Relaxed point defects in GaHf3N2 (P63/mmc)

Each is one defect in a periodic cell, named by the atoms that it adds and removes. Nearby atoms may have rearranged, and its site needn't be the most stable one. Unless it was free, the lattice is the bulk crystal's, which may come from another functional.

One Hf vacancy (Ga18Hf53N36), relaxed in r2SCAN:
107
Lattice="-9.5441 0 0 4.772 -8.2654 0 0 0 19.2799" pbc="T T T"
Hf -3.211 -5.562 0
Hf 3.211 -5.562 0
Hf 0 -5.51 0.033
Hf -1.561 -2.703 0
Hf 1.561 -2.703 0
Hf -6.423 0 0
Hf -3.121 0 0
N 0 -7.362 1.286
N -4.772 -4.595 1.282
N -1.604 -4.584 1.286
N 1.604 -4.584 1.286
N -6.365 -1.835 1.282
N -3.179 -1.835 1.282
N -3.106 -7.303 1.357
N 3.106 -7.303 1.357
N 0 -1.924 1.357
Hf -4.772 -6.47 2.534
Hf -7.989 -0.898 2.534
Hf -1.555 -0.898 2.534
Hf -6.369 -3.677 2.608
Hf -3.175 -3.677 2.608
Hf -4.772 -0.911 2.608
Hf -1.558 -6.41 2.654
Hf 1.558 -6.41 2.654
Hf 0 -3.712 2.654
Ga -6.339 -5.526 4.8
Ga -3.205 -5.526 4.8
Ga -4.772 -2.755 4.8
Ga -7.955 -2.727 4.8
Ga -1.589 -2.727 4.8
Ga -6.388 -0.012 4.8
Ga -3.156 -0.012 4.8
Ga 0 0 4.791
Ga 0 -5.51 4.856
Hf -4.772 -6.433 7.021
Hf -1.596 -6.431 7.008
Hf 1.596 -6.431 7.008
Hf -6.363 -3.674 7.001
Hf -3.181 -3.674 7.001
Hf 0 -3.668 7.008
Hf -7.957 -0.916 7.021
Hf -4.772 -0.918 7.001
Hf -1.587 -0.916 7.021
N -4.772 -4.589 8.349
N -6.36 -1.838 8.349
N -3.184 -1.838 8.349
N -3.179 -7.346 8.354
N 0 -7.348 8.351
N 3.179 -7.346 8.354
N -1.591 -4.592 8.351
N 1.591 -4.592 8.351
N 0 -1.839 8.354
Hf -3.18 -5.509 9.64
Hf 0 -5.51 9.638
Hf 3.18 -5.509 9.64
Hf -4.772 -2.755 9.642
Hf -1.592 -2.757 9.64
Hf 1.592 -2.757 9.64
Hf -6.361 0 9.64
Hf -3.183 0 9.64
Hf 0 0 9.64
N -4.772 -6.426 10.926
N -1.588 -6.427 10.931
N 1.588 -6.427 10.931
N -6.363 -3.674 10.929
N -3.181 -3.674 10.929
N 0 -3.677 10.931
N -7.952 -0.919 10.926
N -4.772 -0.918 10.929
N -1.593 -0.919 10.926
Hf -3.185 -7.349 12.259
Hf 0 -7.347 12.279
Hf 3.185 -7.349 12.259
Hf -4.772 -4.598 12.272
Hf -1.591 -4.592 12.279
Hf 1.591 -4.592 12.279
Hf -6.368 -1.834 12.272
Hf -3.176 -1.834 12.272
Hf 0 -1.832 12.259
Ga -4.772 -2.755 14.424
Ga -1.616 -8.253 14.48
Ga 1.616 -8.253 14.48
Ga -3.183 -5.539 14.48
Ga 0 -5.51 14.48
Ga 3.183 -5.539 14.48
Ga -1.567 -2.739 14.48
Ga 1.567 -2.739 14.48
Ga 0 0 14.489
Hf -4.772 -4.554 16.626
Hf -6.33 -1.856 16.626
Hf -3.215 -1.856 16.626
Hf -3.217 -7.367 16.746
Hf 0 -7.355 16.672
Hf 3.217 -7.367 16.746
Hf -1.597 -4.588 16.672
Hf 1.597 -4.588 16.672
Hf 0 -1.796 16.746
N -4.772 -6.342 17.923
N -7.878 -0.962 17.923
N -1.666 -0.962 17.923
N -1.593 -6.43 17.998
N 1.593 -6.43 17.998
N -6.376 -3.681 17.993
N -3.168 -3.681 17.993
N 0 -3.671 17.998
N -4.772 -0.903 17.993
Hf -4.772 -2.755 19.247

One Ga vacancy (Ga17Hf54N36), relaxed in r2SCAN:
107
Lattice="-9.5441 0 0 4.772 -8.2654 0 0 0 19.2799" pbc="T T T"
Hf -6.361 -5.51 0.013
Hf -3.183 -5.51 0.013
Hf 0 -5.51 0.006
Hf -7.953 -2.754 0.013
Hf -4.772 -2.755 -0.001
Hf -1.591 -2.754 0.013
Hf -6.363 -0.001 0.013
Hf -3.181 -0.001 0.013
Hf 0 0 0.02
N -3.171 -7.341 1.291
N 0 -7.341 1.299
N 3.171 -7.341 1.291
N -4.772 -4.607 1.309
N -1.586 -4.595 1.299
N 1.586 -4.595 1.299
N -6.376 -1.829 1.309
N -3.169 -1.829 1.309
N 0 -1.849 1.291
Hf -4.772 -6.449 2.647
Hf -1.598 -6.433 2.637
Hf 1.598 -6.433 2.637
Hf -6.37 -3.678 2.628
Hf -3.174 -3.678 2.628
Hf 0 -3.665 2.637
Hf -7.971 -0.908 2.647
Hf -4.772 -0.91 2.628
Hf -1.573 -0.908 2.647
Ga -6.318 -5.557 4.82
Ga -3.226 -5.557 4.82
Ga 0 -5.51 4.82
Ga -4.772 -2.755 4.82
Ga -7.972 -2.693 4.82
Ga -1.572 -2.693 4.82
Ga -6.426 -0.015 4.82
Ga -3.119 -0.015 4.82
Hf -4.772 -6.449 6.993
Hf -1.598 -6.433 7.003
Hf 1.598 -6.433 7.003
Hf -6.37 -3.678 7.012
Hf -3.174 -3.678 7.012
Hf 0 -3.665 7.003
Hf -7.971 -0.908 6.993
Hf -4.772 -0.91 7.012
Hf -1.573 -0.908 6.993
N -3.171 -7.341 8.349
N 0 -7.341 8.341
N 3.171 -7.341 8.349
N -4.772 -4.607 8.331
N -1.586 -4.595 8.341
N 1.586 -4.595 8.341
N -6.376 -1.829 8.331
N -3.169 -1.829 8.331
N 0 -1.849 8.349
Hf -6.361 -5.51 9.627
Hf -3.183 -5.51 9.627
Hf 0 -5.51 9.634
Hf -7.953 -2.754 9.627
Hf -4.772 -2.755 9.641
Hf -1.591 -2.754 9.627
Hf -6.363 -0.001 9.627
Hf -3.181 -0.001 9.627
Hf 0 0 9.62
N -4.772 -6.431 10.919
N -1.592 -6.43 10.919
N 1.592 -6.43 10.919
N -6.361 -3.673 10.921
N -3.183 -3.673 10.921
N 0 -3.672 10.919
N -7.956 -0.917 10.919
N -4.772 -0.92 10.921
N -1.588 -0.917 10.919
Hf -3.181 -7.347 12.259
Hf 0 -7.346 12.257
Hf 3.181 -7.347 12.259
Hf -4.772 -4.593 12.256
Hf -1.59 -4.592 12.257
Hf 1.59 -4.592 12.257
Hf -6.364 -1.836 12.256
Hf -3.18 -1.836 12.256
Hf 0 -1.837 12.259
Ga -1.589 -8.264 14.46
Ga 1.589 -8.264 14.46
Ga -3.18 -5.51 14.46
Ga 0 -5.51 14.46
Ga 3.18 -5.51 14.46
Ga -4.772 -2.755 14.46
Ga -1.59 -2.757 14.46
Ga 1.59 -2.757 14.46
Ga 0 0 14.46
Hf -3.181 -7.347 16.661
Hf 0 -7.346 16.662
Hf 3.181 -7.347 16.661
Hf -4.772 -4.593 16.664
Hf -1.59 -4.592 16.662
Hf 1.59 -4.592 16.662
Hf -6.364 -1.836 16.664
Hf -3.18 -1.836 16.664
Hf 0 -1.837 16.661
N -4.772 -6.431 18.001
N -1.592 -6.43 18
N 1.592 -6.43 18
N -6.361 -3.673 17.999
N -3.183 -3.673 17.999
N 0 -3.672 18
N -7.956 -0.917 18.001
N -4.772 -0.92 17.999
N -1.588 -0.917 18.001

One N vacancy (Ga18Hf54N35), relaxed in r2SCAN:
107
Lattice="-9.5441 0 0 4.772 -8.2654 0 0 0 19.2799" pbc="T T T"
Hf -3.181 -5.51 0.005
Hf 0 -5.511 0.005
Hf 3.181 -5.51 0.005
Hf -7.953 -2.755 0.005
Hf -4.772 -2.755 0.003
Hf -1.591 -2.755 0.005
Hf -6.362 0 0.003
Hf -3.182 0 0.003
Hf 0 0 0.005
N -3.181 -7.347 1.291
N 0 -7.346 1.29
N 3.181 -7.347 1.291
N -4.772 -4.592 1.291
N -1.591 -4.592 1.293
N 1.591 -4.592 1.293
N -6.363 -1.837 1.29
N -3.181 -1.837 1.29
N 0 -1.837 1.293
Hf -4.772 -6.429 2.623
Hf -1.591 -6.429 2.631
Hf 1.591 -6.429 2.631
Hf -6.362 -3.674 2.631
Hf -3.182 -3.674 2.631
Hf 0 -3.674 2.625
Hf -7.953 -0.918 2.631
Hf -4.772 -0.918 2.62
Hf -1.591 -0.918 2.631
Ga -4.772 -8.255 4.83
Ga -6.354 -5.515 4.83
Ga -3.19 -5.515 4.83
Ga 0 -5.499 4.829
Ga -1.581 -2.761 4.829
Ga 1.581 -2.761 4.829
Ga -4.772 -2.741 4.824
Ga -6.351 -0.007 4.824
Ga -3.193 -0.007 4.824
Hf -1.6 -6.432 7.026
Hf 1.6 -6.432 7.026
Hf -6.355 -3.68 7.026
Hf -3.189 -3.68 7.026
Hf 0 -3.674 7.041
Hf -7.955 -0.909 7.026
Hf -4.772 -0.918 7.035
Hf -1.589 -0.909 7.026
Hf -4.772 -6.429 7.057
N -3.167 -7.355 8.339
N 3.167 -7.355 8.339
N -4.772 -4.575 8.339
N -1.593 -4.593 8.346
N 1.593 -4.593 8.346
N 0 -1.834 8.346
N 0 -7.349 8.35
N -6.361 -1.836 8.35
N -3.183 -1.836 8.35
Hf -3.151 -5.493 9.601
Hf 3.151 -5.493 9.601
Hf 0 -0.036 9.601
Hf -1.6 -8.26 9.65
Hf 1.6 -8.26 9.65
Hf 0 -5.522 9.66
Hf -4.772 -2.766 9.65
Hf -7.943 -2.749 9.66
Hf -1.601 -2.749 9.66
N -1.573 -6.437 10.932
N 1.573 -6.437 10.932
N -6.365 -3.654 10.932
N -3.179 -3.654 10.932
N 0 -3.674 10.947
N -7.937 -0.93 10.932
N -4.772 -0.918 10.933
N -1.607 -0.93 10.932
Hf -3.173 -7.352 12.249
Hf 3.173 -7.352 12.249
Hf -4.772 -4.582 12.249
Hf -1.615 -4.606 12.244
Hf 1.615 -4.606 12.244
Hf 0 -1.809 12.244
Hf 0 -7.351 12.268
Hf -6.36 -1.835 12.268
Hf -3.184 -1.835 12.268
Ga -4.772 -8.254 14.463
Ga -1.617 -8.25 14.459
Ga 1.617 -8.25 14.459
Ga -6.353 -5.516 14.463
Ga -3.191 -5.516 14.463
Ga 0 -5.49 14.456
Ga -4.772 -2.786 14.459
Ga -1.573 -2.765 14.456
Ga 1.573 -2.765 14.456
Hf -3.181 -7.347 16.664
Hf 0 -7.342 16.651
Hf 3.181 -7.347 16.664
Hf -4.772 -4.591 16.664
Hf -1.588 -4.59 16.664
Hf 1.588 -4.59 16.664
Hf -6.367 -1.839 16.651
Hf -3.177 -1.839 16.651
Hf 0 -1.84 16.664
N -4.772 -6.429 17.998
N -1.59 -6.429 17.996
N 1.59 -6.429 17.996
N -6.362 -3.673 17.996
N -3.182 -3.673 17.996
N 0 -3.674 17.999
N -7.953 -0.918 17.996
N -4.772 -0.918 17.989
N -1.592 -0.918 17.996
